Relaxed surfaces of ZnNi3Mn16Bi8 (P422)

Miller indices refer to the conventional cell with roughly a = 10.4 Å, c = 5.0 Å. A slab's termination, or an adsorbate's site, needn't be the most stable one. Unless it was free, the lattice is the bulk crystal's, which may come from another functional.

A (221) slab (32 Bi, 64 Mn, 12 Ni and 4 Zn atoms, net moment 268 μB), relaxed in r2SCAN with the first 50 atoms held:
112
Lattice="14.4806 0 0 6.917 12.7217 0 0 0 28.1524" pbc="T T F"
Mn 14.544 0.997 11.632
Bi 7.673 0.253 11.674
Mn 11.594 5.978 11.727
Bi 11.56 0.147 11.828
Bi 9.436 3.726 11.833
Mn 6.488 2.898 11.997
Bi 13.255 3.579 12.045
Mn 16.288 10.599 11.96
Mn 4.688 0.371 12.538
Mn 13.32 10.24 12.479
Ni 2.376 1.412 12.589
Ni 13.075 7.773 12.589
Mn 9.104 11.605 12.639
Mn 10.79 8.736 12.699
Bi 16.673 5.612 13.132
Mn 9.058 6.3 13.217
Mn 20.504 11.232 13.18
Bi 6.018 5.461 13.35
Bi 18.368 9.037 13.345
Mn 3.845 3.245 13.545
Mn 15.359 8.217 13.451
Bi 7.781 8.927 13.503
Mn 15.387 2.955 13.965
Mn 13.633 5.784 13.963
Zn 0.647 0.384 14.076
Ni 11.345 6.745 14.076
Mn 12.745 1.384 14.187
Mn 11.097 4.276 14.189
Bi 11.131 10.919 14.649
Mn 18.003 11.662 14.607
Mn 8.135 3.922 14.702
Bi 5.977 1.67 14.808
Bi 15.018 10.813 14.803
Mn 12.829 8.542 14.935
Mn 3.029 0.842 14.972
Bi 9.796 1.523 15.02
Mn 9.861 8.184 15.454
Mn 8.146 11.036 15.513
Ni 9.616 5.717 15.564
Mn 5.645 9.549 15.614
Ni 20.315 12.078 15.564
Mn 7.331 6.68 15.674
Bi 13.214 3.555 16.107
Mn 5.599 4.244 16.192
Mn 17.046 9.175 16.155
Bi 2.559 3.405 16.325
Bi 14.91 6.981 16.32
Mn 11.901 6.16 16.426
Mn 14.867 1.189 16.52
Bi 4.322 6.871 16.479
Mn 5.873 2.499 7.448
Bi 3.444 0.696 7.502
Bi 7.69 0.295 7.699
Zn 7.458 4.58 8.042
Mn 5.003 5.552 8.338
Mn 17.965 8.364 8.371
Bi 15.314 2.062 8.667
Mn 3.463 3.177 8.822
Mn 15.15 8.165 8.803
Bi 16.534 5.667 8.894
Mn 16.729 12.247 9.514
Mn 8.04 2.407 9.624
Ni 5.832 3.587 9.623
Mn 5.558 0.854 9.701
Ni 16.634 9.861 9.684
Mn 14.258 10.809 9.698
Bi 5.678 7.696 10.005
Mn 2.581 0.525 10.292
Bi 9.599 7.358 10.335
Mn 12.466 8.354 10.316
Bi 11.213 10.938 10.435
Bi 7.258 11.161 10.444
Mn 18.878 10.294 10.539
Mn 7.358 5.391 10.647
Mn 4.306 5.09 11.04
Mn 17.131 7.837 11.03
Zn 4.128 2.472 11.146
Ni 14.791 8.807 11.08
Mn 16.174 3.413 11.173
Mn 14.577 6.327 11.21
Mn 10.18 3.705 16.939
Mn 11.982 0.952 16.978
Zn 18.583 11.057 17.029
Ni 7.892 4.698 17.079
Mn 16.195 12.123 17.13
Mn 7.653 2.159 17.155
Mn 4.681 1.784 17.611
Mn 14.53 9.591 17.636
Bi 7.698 8.852 17.743
Bi 9.522 12.308 17.725
Mn 9.403 6.546 17.83
Bi 11.653 8.577 17.804
Mn 6.524 11.503 17.969
Bi 13.299 12.205 18.214
Mn 6.352 6.134 18.437
Ni 6.136 3.619 18.523
Mn 16.693 7.602 18.541
Mn 19.294 8.96 18.457
Ni 16.848 10.065 18.51
Mn 3.799 4.508 18.621
Mn 1.991 2.077 18.905
Bi 13.719 1.306 19.268
Bi 9.805 1.602 19.277
Mn 8.38 4.073 19.332
Mn 18.407 11.963 19.4
Mn 15.511 11.568 19.835
Mn 6.758 1.702 19.919
Ni 4.337 2.504 19.887
Bi 4.115 6.724 20.506
Mn 17.657 9.472 20.679
Bi 5.851 10.453 20.69
Mn 5.666 4.307 20.766
